Relaxed structures from a DFT study of an adlayer of SiF on Ni/Si-terminated NiSi(010) (axes b < a < c)

They can include metastable forms and reference structures, such as a clean host or a free molecule. Learned potentials proposed many of the starting structures, and made any amorphous part.

A slab (FNi40Si41), relaxed in rev-vdW-DF2 with the first 32 atoms held:
82
Lattice="11.2008 0 0 -5.6004 10.3126 0 0 0 25" pbc="T T F"
Ni 1.742 0.04 6
Ni 7.342 0.04 6
Si -0.473 0.931 6
Si 5.128 0.931 6
Ni 1.058 2.618 6
Ni 6.659 2.618 6
Si 3.273 3.509 6
Si 8.873 3.509 6
Ni 1.742 5.196 6
Ni 7.343 5.196 6
Si -0.473 6.087 6
Si 5.128 6.087 6
Ni 1.058 7.774 6
Ni 6.659 7.774 6
Si -2.328 8.666 6
Si 3.273 8.666 6
Si 2.328 1.647 7.682
Si 7.928 1.647 7.682
Ni -1.058 2.538 7.682
Ni 4.542 2.538 7.682
Si 0.473 4.225 7.682
Si 6.073 4.225 7.682
Ni -1.742 5.117 7.682
Ni 3.858 5.117 7.682
Si -3.273 6.803 7.682
Si 2.328 6.803 7.682
Ni -1.058 7.695 7.682
Ni 4.542 7.695 7.682
Si 0.473 9.382 7.682
Si 6.073 9.382 7.682
Ni -1.742 10.273 7.682
Ni 3.858 10.273 7.682
Ni 7.349 0.054 9.35
Si 5.145 0.939 9.339
Ni 1.044 2.63 9.344
Si 3.263 3.528 9.341
Si -2.341 8.672 9.342
Si 3.264 8.677 9.345
Ni 1.733 0.05 9.358
Si -0.492 0.939 9.365
Ni 6.663 2.631 9.377
Si 8.861 3.518 9.354
Ni 1.742 5.207 9.362
Ni 7.354 5.211 9.363
Si -0.469 6.088 9.352
Si 5.146 6.091 9.351
Ni 1.058 7.78 9.35
Ni 6.671 7.788 9.39
Si 2.346 1.657 11.006
Ni -1.109 2.541 11.032
Ni 4.529 2.56 10.996
Si 0.455 4.204 11.024
Si 6.084 4.23 11.049
Ni 3.902 5.126 11.048
Si 2.345 6.805 11.038
Ni -1.069 7.689 11.002
Ni 4.538 7.701 11.011
Si 0.451 9.373 10.989
Si 6.031 9.407 11.032
Ni -1.726 10.278 11
Si 7.874 1.583 11.11
Ni -1.723 5.126 11.052
Si -3.227 6.82 11.075
Ni 3.83 10.269 11.065
Ni 1.7 0.126 12.538
Ni 1.768 5.202 12.548
Ni 1.063 2.647 12.557
Ni 6.619 2.641 12.601
Ni 7.35 5.245 12.598
Ni 6.688 7.863 12.56
Si -0.431 0.941 12.683
Si 5.072 0.993 12.72
Si 3.205 3.458 12.679
Si 8.763 3.478 12.667
Si -0.34 6.008 12.672
Si 5.235 6.117 12.665
Ni 1.039 7.795 12.658
Si 3.195 8.611 12.659
Si -2.381 8.765 12.741
Ni 1.596 10.271 12.698
Si -0.314 9.126 13.911
F -0.226 9.122 15.524

A slab (FNi40Si41), relaxed in rev-vdW-DF2 with the first 32 atoms held:
82
Lattice="11.2008 0 0 -5.6004 10.3126 0 0 0 25" pbc="T T F"
Ni 1.742 0.04 6
Ni 7.342 0.04 6
Si -0.473 0.931 6
Si 5.128 0.931 6
Ni 1.058 2.618 6
Ni 6.659 2.618 6
Si 3.273 3.509 6
Si 8.873 3.509 6
Ni 1.742 5.196 6
Ni 7.343 5.196 6
Si -0.473 6.087 6
Si 5.128 6.087 6
Ni 1.058 7.774 6
Ni 6.659 7.774 6
Si -2.328 8.666 6
Si 3.273 8.666 6
Si 2.328 1.647 7.682
Si 7.928 1.647 7.682
Ni -1.058 2.538 7.682
Ni 4.542 2.538 7.682
Si 0.473 4.225 7.682
Si 6.073 4.225 7.682
Ni -1.742 5.117 7.682
Ni 3.858 5.117 7.682
Si -3.273 6.803 7.682
Si 2.328 6.803 7.682
Ni -1.058 7.695 7.682
Ni 4.542 7.695 7.682
Si 0.473 9.382 7.682
Si 6.073 9.382 7.682
Ni -1.742 10.273 7.682
Ni 3.858 10.273 7.682
Ni 7.351 0.046 9.346
Si -0.466 0.937 9.347
Si 5.153 0.948 9.329
Si 3.279 3.526 9.345
Si -0.459 6.099 9.339
Si -2.352 8.666 9.344
Ni 1.721 0.049 9.39
Ni 1.056 2.632 9.357
Ni 6.671 2.635 9.351
Si 8.873 3.501 9.357
Ni 1.75 5.208 9.352
Ni 7.352 5.199 9.358
Si 5.144 6.104 9.351
Ni 1.065 7.787 9.366
Ni 6.651 7.79 9.371
Si 3.274 8.659 9.358
Si 2.365 1.689 11.018
Ni -1.066 2.524 11.044
Ni 4.552 2.553 11.023
Si 0.455 4.216 11.019
Ni -1.725 5.12 10.996
Ni 3.902 5.129 11.02
Si -3.265 6.789 11.042
Si 2.359 6.808 11.033
Ni -1.086 7.691 11.019
Si 0.437 9.385 11.012
Ni -1.746 10.288 10.962
Ni 3.861 10.252 10.989
Si 7.939 1.619 11.051
Si 6.106 4.194 11.061
Ni 4.521 7.695 11.078
Si 6.018 9.397 11.08
Ni 1.776 0.114 12.515
Ni 1.74 5.23 12.542
Ni 1.036 7.796 12.523
Ni 7.282 0.059 12.621
Si 5.174 0.895 12.612
Ni 6.689 2.614 12.631
Ni 1.115 2.696 12.572
Ni 7.384 5.203 12.595
Ni 6.679 7.813 12.575
Si -2.404 8.677 12.633
Si -0.351 0.971 12.729
Si 3.244 3.528 12.682
Si 8.843 3.473 12.684
Si -0.405 6.048 12.651
Si 5.258 6.045 12.651
Si 3.176 8.566 12.812
Si 9.022 0.315 14.009
F 8.977 0.438 15.618

A slab (F4Ni40Si44), relaxed in rev-vdW-DF2 with the first 32 atoms held:
88
Lattice="11.2008 0 0 -5.6004 10.3126 0 0 0 25" pbc="T T F"
Ni 1.742 0.04 6
Ni 7.342 0.04 6
Si -0.473 0.931 6
Si 5.128 0.931 6
Ni 1.058 2.618 6
Ni 6.659 2.618 6
Si 3.273 3.509 6
Si 8.873 3.509 6
Ni 1.742 5.196 6
Ni 7.343 5.196 6
Si -0.473 6.087 6
Si 5.128 6.087 6
Ni 1.058 7.774 6
Ni 6.659 7.774 6
Si -2.328 8.666 6
Si 3.273 8.666 6
Si 2.328 1.647 7.682
Si 7.928 1.647 7.682
Ni -1.058 2.538 7.682
Ni 4.542 2.538 7.682
Si 0.473 4.225 7.682
Si 6.073 4.225 7.682
Ni -1.742 5.117 7.682
Ni 3.858 5.117 7.682
Si -3.273 6.803 7.682
Si 2.328 6.803 7.682
Ni -1.058 7.695 7.682
Ni 4.542 7.695 7.682
Si 0.473 9.382 7.682
Si 6.073 9.382 7.682
Ni -1.742 10.273 7.682
Ni 3.858 10.273 7.682
Si 5.126 0.935 9.348
Si 3.254 3.526 9.333
Si 8.856 3.517 9.338
Si -2.348 8.677 9.334
Si 3.257 8.678 9.337
Ni 1.739 0.057 9.356
Ni 7.346 0.058 9.355
Si -0.485 0.93 9.357
Ni 1.058 2.623 9.396
Ni 6.666 2.625 9.402
Ni 1.74 5.214 9.356
Ni 7.344 5.214 9.355
Si -0.48 6.087 9.352
Si 5.121 6.09 9.352
Ni 1.062 7.779 9.398
Ni 6.661 7.782 9.398
Ni -1.096 2.518 11.005
Ni 4.513 2.536 10.99
Si 0.416 4.226 10.982
Si 6.026 4.241 10.986
Ni -1.75 5.092 11.047
Ni -1.092 7.682 10.992
Ni 4.509 7.685 11.001
Si 0.419 9.389 10.978
Si 6.024 9.39 10.992
Ni -1.742 10.256 11.036
Si 2.355 1.646 11.079
Si 7.939 1.624 11.109
Ni 3.858 5.098 11.052
Si -3.254 6.795 11.094
Si 2.346 6.787 11.093
Ni 3.851 10.247 11.062
Ni 7.222 0.023 12.605
Ni 1.676 0.058 12.565
Ni 1.014 2.672 12.633
Ni 6.607 2.688 12.638
Ni 1.641 5.191 12.582
Ni 7.253 5.204 12.588
Ni 1 7.825 12.629
Ni 6.621 7.846 12.644
Si 5.138 0.963 12.734
Si 3.182 3.518 12.732
Si 8.779 3.519 12.734
Si -0.455 6.09 12.74
Si 5.16 6.113 12.75
Si -2.406 8.685 12.728
Si 3.167 8.663 12.736
Si -0.429 0.926 12.755
Si -0.387 3.926 13.932
Si 5.207 3.955 13.939
Si -0.373 9.114 13.927
Si 5.189 9.075 13.944
F -0.261 3.919 15.538
F 5.329 3.945 15.545
F -0.243 9.106 15.533
F 5.308 9.059 15.551

A slab (F4Ni40Si44), relaxed in rev-vdW-DF2 with the first 32 atoms held:
88
Lattice="11.2008 0 0 -5.6004 10.3126 0 0 0 25" pbc="T T F"
Ni 1.742 0.04 6
Ni 7.342 0.04 6
Si -0.473 0.931 6
Si 5.128 0.931 6
Ni 1.058 2.618 6
Ni 6.659 2.618 6
Si 3.273 3.509 6
Si 8.873 3.509 6
Ni 1.742 5.196 6
Ni 7.343 5.196 6
Si -0.473 6.087 6
Si 5.128 6.087 6
Ni 1.058 7.774 6
Ni 6.659 7.774 6
Si -2.328 8.666 6
Si 3.273 8.666 6
Si 2.328 1.647 7.682
Si 7.928 1.647 7.682
Ni -1.058 2.538 7.682
Ni 4.542 2.538 7.682
Si 0.473 4.225 7.682
Si 6.073 4.225 7.682
Ni -1.742 5.117 7.682
Ni 3.858 5.117 7.682
Si -3.273 6.803 7.682
Si 2.328 6.803 7.682
Ni -1.058 7.695 7.682
Ni 4.542 7.695 7.682
Si 0.473 9.382 7.682
Si 6.073 9.382 7.682
Ni -1.742 10.273 7.682
Ni 3.858 10.273 7.682
Si -0.448 6.094 9.325
Si 5.153 6.094 9.325
Ni 1.074 7.788 9.34
Ni 6.674 7.788 9.34
Si -2.323 8.686 9.338
Si 3.277 8.686 9.338
Ni 1.752 0.06 9.358
Ni 7.353 0.06 9.358
Si -0.474 0.956 9.357
Si 5.127 0.956 9.357
Ni 1.055 2.634 9.408
Ni 6.656 2.634 9.408
Si 3.264 3.502 9.367
Si 8.864 3.502 9.367
Ni 1.73 5.2 9.386
Ni 7.33 5.2 9.386
Ni -1.735 5.132 10.975
Ni 3.865 5.132 10.975
Si -3.224 6.849 10.998
Si 2.376 6.849 10.998
Ni -1.028 7.689 10.981
Ni 4.572 7.689 10.981
Si 0.505 9.329 11.007
Si 6.106 9.329 11.007
Ni -1.709 10.264 11.033
Ni 3.892 10.264 11.033
Si 2.31 1.584 11.089
Si 7.91 1.584 11.089
Ni -1.102 2.553 11.109
Ni 4.498 2.553 11.109
Si 0.41 4.282 11.079
Si 6.011 4.282 11.079
Ni 1.027 2.663 12.56
Ni 6.628 2.663 12.56
Si 3.102 3.536 12.627
Si 8.702 3.536 12.627
Ni 1.735 5.29 12.632
Ni 7.335 5.29 12.632
Ni -3.867 10.237 12.62
Ni 1.734 10.237 12.62
Si -0.365 0.904 12.677
Si 5.236 0.904 12.677
Si -0.349 6.31 12.773
Si 5.251 6.31 12.773
Ni -4.152 7.75 12.915
Ni 1.449 7.75 12.915
Si -2.049 8.794 12.854
Si 3.552 8.794 12.854
Si -2.422 6.45 13.926
Si 3.178 6.45 13.926
Si 0.06 9.155 14.032
Si 5.66 9.155 14.032
F -2.421 6.358 15.535
F 3.179 6.359 15.535
F 0.076 9.412 15.624
F 5.677 9.411 15.624

A slab (F4Ni40Si44), relaxed in rev-vdW-DF2 with the first 32 atoms held:
88
Lattice="11.2008 0 0 -5.6004 10.3126 0 0 0 25" pbc="T T F"
Ni 1.742 0.04 6
Ni 7.342 0.04 6
Si -0.473 0.931 6
Si 5.128 0.931 6
Ni 1.058 2.618 6
Ni 6.659 2.618 6
Si 3.273 3.509 6
Si 8.873 3.509 6
Ni 1.742 5.196 6
Ni 7.343 5.196 6
Si -0.473 6.087 6
Si 5.128 6.087 6
Ni 1.058 7.774 6
Ni 6.659 7.774 6
Si -2.328 8.666 6
Si 3.273 8.666 6
Si 2.328 1.647 7.682
Si 7.928 1.647 7.682
Ni -1.058 2.538 7.682
Ni 4.542 2.538 7.682
Si 0.473 4.225 7.682
Si 6.073 4.225 7.682
Ni -1.742 5.117 7.682
Ni 3.858 5.117 7.682
Si -3.273 6.803 7.682
Si 2.328 6.803 7.682
Ni -1.058 7.695 7.682
Ni 4.542 7.695 7.682
Si 0.473 9.382 7.682
Si 6.073 9.382 7.682
Ni -1.742 10.273 7.682
Ni 3.858 10.273 7.682
Ni 7.353 0.037 9.34
Si 5.146 0.943 9.33
Ni 1.06 2.632 9.348
Ni 1.756 5.209 9.347
Si -0.462 6.091 9.341
Si -2.351 8.676 9.335
Ni 1.722 0.056 9.381
Si -0.483 0.943 9.356
Ni 6.663 2.638 9.379
Si 3.288 3.524 9.351
Si 8.861 3.514 9.351
Ni 7.34 5.208 9.399
Si 5.142 6.096 9.352
Ni 1.062 7.783 9.373
Ni 6.66 7.792 9.396
Si 3.28 8.665 9.358
Si 7.929 1.585 11.011
Si 2.356 1.673 11.011
Ni -1.097 2.522 11.033
Ni 4.587 2.541 11.031
Si 0.474 4.222 10.997
Ni -1.715 5.106 11.02
Ni 3.898 5.103 11.036
Si 2.339 6.771 11.039
Ni -1.078 7.705 10.999
Si 0.451 9.401 10.995
Ni 3.859 10.248 11.043
Ni -1.738 10.284 10.998
Si 6.09 4.21 11.116
Si -3.211 6.816 11.05
Ni 4.526 7.68 11.052
Si 5.997 9.417 11.056
Ni 1.651 0.154 12.547
Ni 6.742 7.883 12.535
Ni 1.1 2.699 12.63
Ni 7.378 5.234 12.57
Ni 1.007 7.785 12.632
Si 5.095 0.982 12.712
Ni 6.814 2.536 12.685
Si 3.235 3.427 12.671
Ni 1.765 5.182 12.74
Si -0.406 6.061 12.662
Si 5.278 6.143 12.735
Si 8.948 3.594 12.832
Si 3.181 8.634 12.76
Si -2.37 8.818 12.754
Ni 1.609 10.28 12.773
Si -0.457 1.088 12.861
Si 8.614 1.278 13.942
Si -0.308 9.152 13.95
Si -0.129 4.019 13.992
Si 3.252 6.508 13.963
F 8.555 1.391 15.551
F -0.049 4.1 15.597
F 3.16 6.493 15.573
F -0.23 9.114 15.557

A slab (F4Ni40Si44), relaxed in rev-vdW-DF2 with the first 32 atoms held:
88
Lattice="11.2008 0 0 -5.6004 10.3126 0 0 0 25" pbc="T T F"
Ni 1.742 0.04 6
Ni 7.342 0.04 6
Si -0.473 0.931 6
Si 5.128 0.931 6
Ni 1.058 2.618 6
Ni 6.659 2.618 6
Si 3.273 3.509 6
Si 8.873 3.509 6
Ni 1.742 5.196 6
Ni 7.343 5.196 6
Si -0.473 6.087 6
Si 5.128 6.087 6
Ni 1.058 7.774 6
Ni 6.659 7.774 6
Si -2.328 8.666 6
Si 3.273 8.666 6
Si 2.328 1.647 7.682
Si 7.928 1.647 7.682
Ni -1.058 2.538 7.682
Ni 4.542 2.538 7.682
Si 0.473 4.225 7.682
Si 6.073 4.225 7.682
Ni -1.742 5.117 7.682
Ni 3.858 5.117 7.682
Si -3.273 6.803 7.682
Si 2.328 6.803 7.682
Ni -1.058 7.695 7.682
Ni 4.542 7.695 7.682
Si 0.473 9.382 7.682
Si 6.073 9.382 7.682
Ni -1.742 10.273 7.682
Ni 3.858 10.273 7.682
Si -0.448 0.939 9.346
Si 8.847 3.517 9.323
Ni 1.74 5.203 9.335
Si -0.465 6.084 9.324
Si 5.116 6.109 9.35
Si -2.346 8.698 9.337
Ni 1.755 0.068 9.377
Ni 7.34 0.052 9.389
Si 5.107 0.918 9.388
Ni 1.081 2.631 9.428
Ni 6.66 2.614 9.377
Si 3.261 3.518 9.351
Ni 7.328 5.214 9.351
Ni 1.058 7.787 9.358
Ni 6.651 7.786 9.352
Si 3.263 8.679 9.351
Ni -1.062 7.688 10.936
Si 8.009 1.681 11.039
Ni 4.511 2.526 11.009
Ni -1.057 2.569 10.99
Si 6.004 4.23 10.957
Si 0.418 4.304 11.003
Ni -1.792 5.127 10.991
Ni 3.862 5.115 11.028
Si 2.295 6.741 11.022
Ni 4.481 7.689 11.037
Si 6.079 9.34 11.002
Ni 3.921 10.279 11.04
Si -3.326 6.773 11.07
Si 0.473 9.335 11.056
Ni -1.728 10.244 11.15
Si 2.349 1.629 11.168
Ni 7.378 0.073 12.5
Ni 6.669 2.68 12.592
Ni 1.029 2.75 12.643
Si 5.294 0.912 12.656
Si -0.329 0.968 12.663
Si 8.791 3.634 12.706
Ni 7.049 5.176 12.693
Ni 1.151 7.752 12.654
Ni 6.655 7.779 12.684
Si -2.341 8.471 12.723
Ni -3.875 10.227 12.666
Si 3.166 3.709 12.793
Ni 1.46 5.23 12.824
Si -0.656 6.255 12.752
Si 3.339 8.783 12.835
Si 4.967 6.281 12.93
Si 5.278 3.91 13.864
Si -0.384 4.052 13.935
Si 2.831 6.564 14
Si 5.462 9.198 13.989
F 5.397 3.882 15.473
F -0.347 4.006 15.544
F 2.78 6.782 15.598
F 5.578 9.324 15.591

A slab (F8Ni40Si48), relaxed in rev-vdW-DF2 with the first 32 atoms held:
96
Lattice="11.2008 0 0 -5.6004 10.3126 0 0 0 25" pbc="T T F"
Ni 1.742 0.04 6
Ni 7.342 0.04 6
Si -0.473 0.931 6
Si 5.128 0.931 6
Ni 1.058 2.618 6
Ni 6.659 2.618 6
Si 3.273 3.509 6
Si 8.873 3.509 6
Ni 1.742 5.196 6
Ni 7.343 5.196 6
Si -0.473 6.087 6
Si 5.128 6.087 6
Ni 1.058 7.774 6
Ni 6.659 7.774 6
Si -2.328 8.666 6
Si 3.273 8.666 6
Si 2.328 1.647 7.682
Si 7.928 1.647 7.682
Ni -1.058 2.538 7.682
Ni 4.542 2.538 7.682
Si 0.473 4.225 7.682
Si 6.073 4.225 7.682
Ni -1.742 5.117 7.682
Ni 3.858 5.117 7.682
Si -3.273 6.803 7.682
Si 2.328 6.803 7.682
Ni -1.058 7.695 7.682
Ni 4.542 7.695 7.682
Si 0.473 9.382 7.682
Si 6.073 9.382 7.682
Ni -1.742 10.273 7.682
Ni 3.858 10.273 7.682
Si -0.465 0.941 9.35
Si 5.135 0.941 9.35
Si -0.465 6.097 9.35
Si 5.135 6.097 9.35
Ni 1.737 0.048 9.366
Ni 7.338 0.048 9.366
Ni 1.061 2.628 9.363
Ni 6.661 2.628 9.363
Si 3.264 3.518 9.351
Si 8.864 3.518 9.351
Ni 1.737 5.204 9.366
Ni 7.338 5.204 9.366
Ni 1.061 7.784 9.363
Ni 6.661 7.784 9.363
Si -2.337 8.674 9.351
Si 3.263 8.674 9.351
Si 2.344 1.642 11.017
Si 7.944 1.642 11.018
Ni -1.06 2.531 11.015
Ni 4.54 2.53 11.015
Si 0.453 4.217 11.021
Si 6.054 4.217 11.021
Ni -1.741 5.113 11.016
Ni 3.859 5.113 11.016
Si -3.256 6.799 11.017
Si 2.344 6.798 11.018
Ni -1.06 7.687 11.014
Ni 4.54 7.687 11.015
Si 0.453 9.373 11.02
Si 6.054 9.374 11.02
Ni -1.741 10.269 11.015
Ni 3.859 10.269 11.015
Ni 1.588 0.022 12.742
Ni 7.189 0.022 12.743
Ni 1.207 2.603 12.74
Ni 6.808 2.602 12.74
Ni 1.588 5.179 12.742
Ni 7.189 5.179 12.743
Ni 1.207 7.759 12.74
Ni 6.807 7.759 12.74
Si -0.546 1.123 12.873
Si 5.054 1.123 12.873
Si 3.341 3.7 12.865
Si 8.942 3.7 12.866
Si -0.546 6.279 12.873
Si 5.055 6.28 12.873
Si -2.259 8.857 12.866
Si 3.341 8.857 12.866
Si 2.905 1.391 13.975
Si 8.505 1.391 13.975
Si -0.112 3.967 13.973
Si 5.488 3.967 13.973
Si -2.695 6.548 13.975
Si 2.905 6.548 13.975
Si -0.112 9.124 13.973
Si 5.488 9.123 13.974
F 2.875 1.515 15.578
F 8.476 1.514 15.578
F -0.084 4.08 15.577
F 5.516 4.082 15.577
F -2.725 6.671 15.578
F 2.874 6.671 15.578
F -0.085 9.237 15.578
F 5.516 9.236 15.578

A slab (F8Ni40Si48), relaxed in rev-vdW-DF2 with the first 32 atoms held:
96
Lattice="11.2008 0 0 -5.6004 10.3126 0 0 0 25" pbc="T T F"
Ni 1.742 0.04 6
Ni 7.342 0.04 6
Si -0.473 0.931 6
Si 5.128 0.931 6
Ni 1.058 2.618 6
Ni 6.659 2.618 6
Si 3.273 3.509 6
Si 8.873 3.509 6
Ni 1.742 5.196 6
Ni 7.343 5.196 6
Si -0.473 6.087 6
Si 5.128 6.087 6
Ni 1.058 7.774 6
Ni 6.659 7.774 6
Si -2.328 8.666 6
Si 3.273 8.666 6
Si 2.328 1.647 7.682
Si 7.928 1.647 7.682
Ni -1.058 2.538 7.682
Ni 4.542 2.538 7.682
Si 0.473 4.225 7.682
Si 6.073 4.225 7.682
Ni -1.742 5.117 7.682
Ni 3.858 5.117 7.682
Si -3.273 6.803 7.682
Si 2.328 6.803 7.682
Ni -1.058 7.695 7.682
Ni 4.542 7.695 7.682
Si 0.473 9.382 7.682
Si 6.073 9.382 7.682
Ni -1.742 10.273 7.682
Ni 3.858 10.273 7.682
Si -0.469 0.945 9.341
Ni 1.071 2.62 9.348
Ni 6.644 2.622 9.339
Si 8.86 3.535 9.334
Si 3.245 8.675 9.34
Ni 1.748 0.039 9.366
Ni 7.323 0.049 9.384
Si 5.115 0.928 9.368
Si 3.288 3.523 9.368
Ni 1.747 5.202 9.359
Ni 7.342 5.221 9.379
Si -0.469 6.097 9.35
Si 5.124 6.1 9.365
Ni 1.052 7.787 9.368
Ni 6.666 7.781 9.39
Si -2.313 8.674 9.368
Si 2.354 1.635 11.007
Si 7.956 1.703 10.986
Ni 4.553 2.514 11.045
Ni -1.049 2.551 10.997
Si 0.497 4.188 11
Si 6.057 4.199 10.998
Ni -1.737 5.13 11.043
Si 2.306 6.792 11.043
Ni -1.029 7.684 11.046
Ni 4.469 7.691 11.012
Si 5.984 9.407 10.965
Ni 3.839 10.291 11.006
Ni 3.875 5.11 11.062
Si -3.243 6.798 11.08
Si 0.458 9.362 11.065
Ni -1.72 10.256 11.102
Ni 6.617 7.835 12.541
Ni 7.334 0.074 12.642
Ni 7.18 5.19 12.649
Ni 1.568 0.034 12.715
Ni 1.224 2.578 12.746
Ni 6.827 2.637 12.739
Ni 1.656 5.141 12.704
Si -2.483 8.687 12.711
Si -0.546 1.14 12.846
Si 8.976 3.671 12.794
Si -0.477 6.056 12.756
Ni 1.171 7.753 12.818
Si 5.099 1.114 12.932
Si 3.373 3.66 12.906
Si 5.058 6.282 12.898
Si 3.348 8.813 12.862
Si 2.906 1.367 13.968
Si 8.547 1.453 13.954
Si -0.067 3.923 14.012
Si 5.519 3.975 13.981
Si 2.913 6.509 13.988
Si 5.481 9.139 13.954
Si -1.055 7.708 14.271
Si 0.466 9.536 14.254
F 2.869 1.408 15.577
F 8.528 1.556 15.557
F -0.039 4.085 15.611
F 5.605 4.145 15.58
F 2.856 6.647 15.593
F 5.576 9.17 15.558
F -1.391 7.402 15.815
F 0.853 9.792 15.793

A slab (F10Ni40Si50), relaxed in rev-vdW-DF2 with the first 32 atoms held:
100
Lattice="11.2008 0 0 -5.6004 10.3126 0 0 0 25" pbc="T T F"
Ni 1.742 0.04 6
Ni 7.342 0.04 6
Si -0.473 0.931 6
Si 5.128 0.931 6
Ni 1.058 2.618 6
Ni 6.659 2.618 6
Si 3.273 3.509 6
Si 8.873 3.509 6
Ni 1.742 5.196 6
Ni 7.343 5.196 6
Si -0.473 6.087 6
Si 5.128 6.087 6
Ni 1.058 7.774 6
Ni 6.659 7.774 6
Si -2.328 8.666 6
Si 3.273 8.666 6
Si 2.328 1.647 7.682
Si 7.928 1.647 7.682
Ni -1.058 2.538 7.682
Ni 4.542 2.538 7.682
Si 0.473 4.225 7.682
Si 6.073 4.225 7.682
Ni -1.742 5.117 7.682
Ni 3.858 5.117 7.682
Si -3.273 6.803 7.682
Si 2.328 6.803 7.682
Ni -1.058 7.695 7.682
Ni 4.542 7.695 7.682
Si 0.473 9.382 7.682
Si 6.073 9.382 7.682
Ni -1.742 10.273 7.682
Ni 3.858 10.273 7.682
Si 8.86 3.514 9.332
Ni 1.76 5.208 9.341
Si -0.47 6.125 9.34
Ni 1.741 0.043 9.383
Ni 7.34 0.039 9.37
Si -0.479 0.93 9.354
Si 5.118 0.938 9.366
Ni 1.058 2.607 9.351
Ni 6.645 2.623 9.365
Si 3.272 3.505 9.356
Ni 7.341 5.208 9.353
Si 5.123 6.106 9.362
Ni 1.058 7.8 9.383
Ni 6.656 7.793 9.371
Si -2.315 8.68 9.38
Si 3.283 8.678 9.365
Si 0.465 4.218 10.941
Si 2.33 1.633 11.044
Si 7.98 1.67 10.978
Ni -1.06 2.548 11.013
Si 6.06 4.223 11.013
Ni -1.766 5.132 10.995
Ni 3.865 5.099 11.033
Si -3.315 6.771 11.035
Si 2.334 6.795 11.026
Ni 4.519 2.531 11.075
Ni -1.065 7.714 11.126
Ni 4.528 7.697 11.068
Si 0.483 9.376 11.069
Si 6.064 9.408 11.053
Ni -1.726 10.291 11.097
Ni 3.871 10.269 11.053
Ni 1.043 2.614 12.639
Ni 1.682 5.14 12.643
Si -0.424 6.005 12.619
Ni 7.362 0.056 12.685
Ni 6.838 2.626 12.724
Ni 6.66 7.758 12.702
Si -2.454 8.677 12.688
Si 5.259 1.034 12.758
Si 8.965 3.723 12.831
Ni 7.193 5.162 12.774
Ni 1.173 7.691 12.843
Ni 1.595 0.066 12.89
Si 10.612 1.066 12.868
Si 3.384 3.672 12.908
Si 5.01 6.206 12.873
Si 3.377 8.78 12.884
Si 8.527 1.501 13.987
Si 5.536 3.931 14.014
Si -0.123 3.984 13.971
Si 2.899 6.45 14.013
Si 5.462 9.121 14.04
Si 3.69 0.094 14.254
Si 2.285 1.963 14.311
Si -3.297 6.619 14.293
Si -0.901 7.526 14.35
Si 0.725 9.379 14.349
F 8.482 1.617 15.589
F 5.538 4.014 15.622
F -0.119 4.18 15.563
F 2.844 6.521 15.62
F 5.491 9.226 15.644
F 1.924 2.243 15.849
F 7.46 6.816 15.824
F -1.866 10.014 15.832
F -0.671 7.138 15.903
F 1.188 9.532 15.874

A slab (F10Ni40Si50), relaxed in rev-vdW-DF2 with the first 32 atoms held:
100
Lattice="11.2008 0 0 -5.6004 10.3126 0 0 0 25" pbc="T T F"
Ni 1.742 0.04 6
Ni 7.342 0.04 6
Si -0.473 0.931 6
Si 5.128 0.931 6
Ni 1.058 2.618 6
Ni 6.659 2.618 6
Si 3.273 3.509 6
Si 8.873 3.509 6
Ni 1.742 5.196 6
Ni 7.343 5.196 6
Si -0.473 6.087 6
Si 5.128 6.087 6
Ni 1.058 7.774 6
Ni 6.659 7.774 6
Si -2.328 8.666 6
Si 3.273 8.666 6
Si 2.328 1.647 7.682
Si 7.928 1.647 7.682
Ni -1.058 2.538 7.682
Ni 4.542 2.538 7.682
Si 0.473 4.225 7.682
Si 6.073 4.225 7.682
Ni -1.742 5.117 7.682
Ni 3.858 5.117 7.682
Si -3.273 6.803 7.682
Si 2.328 6.803 7.682
Ni -1.058 7.695 7.682
Ni 4.542 7.695 7.682
Si 0.473 9.382 7.682
Si 6.073 9.382 7.682
Ni -1.742 10.273 7.682
Ni 3.858 10.273 7.682
Si -0.463 0.92 9.344
Ni 6.633 2.614 9.349
Si 8.841 3.532 9.312
Si -0.486 6.139 9.348
Si 5.138 6.115 9.341
Ni 1.758 0.024 9.368
Ni 7.326 0.023 9.37
Si 5.11 0.927 9.37
Ni 1.063 2.617 9.423
Si 3.276 3.512 9.362
Ni 1.753 5.223 9.352
Ni 7.337 5.226 9.363
Ni 1.062 7.804 9.384
Ni 6.669 7.802 9.38
Si -2.308 8.649 9.377
Si 3.293 8.682 9.363
Si 7.965 1.635 10.934
Si 0.386 4.302 10.935
Si 2.382 1.583 11.021
Ni -1.085 2.562 10.964
Si 6.055 4.218 10.99
Ni 3.903 5.108 11.006
Ni -1.793 5.162 11.014
Si 2.379 6.825 11
Ni 4.514 2.508 11.087
Si -3.319 6.801 11.079
Ni 4.564 7.697 11.06
Si 0.48 9.354 11.103
Si 6.073 9.427 11.051
Ni -1.73 10.222 11.066
Ni 3.874 10.269 11.056
Ni -1.08 7.691 11.155
Ni 1.006 2.652 12.384
Ni 1.738 5.186 12.505
Ni 6.766 2.599 12.619
Si 8.884 3.523 12.643
Ni 7.361 0.049 12.709
Si 5.228 0.987 12.749
Si -0.354 5.989 12.727
Ni 6.646 7.796 12.738
Si 10.588 1.118 12.837
Ni 7.182 5.131 12.786
Si -2.431 8.691 12.849
Ni 1.59 0.104 12.882
Si 3.328 3.678 12.869
Si 5.026 6.188 12.872
Ni 1.219 7.674 12.866
Si 3.381 8.751 12.853
Si 8.474 1.515 13.992
Si 5.477 3.858 13.957
Si 2.905 6.398 13.982
Si 5.42 9.212 14.022
Si 1.99 2.122 14.245
Si 3.564 0.389 14.268
Si -1.835 5.053 14.309
Si -0.687 7.969 14.318
Si -3.548 6.736 14.384
Si 1.137 9.385 14.542
F 8.382 1.729 15.582
F 5.515 3.901 15.569
F 2.835 6.338 15.588
F 5.449 9.306 15.628
F 1.355 2.451 15.682
F 3.758 0.006 15.833
F -1.508 4.583 15.809
F -0.908 7.388 15.818
F 7.159 6.832 15.907
F 1.916 9.209 15.937
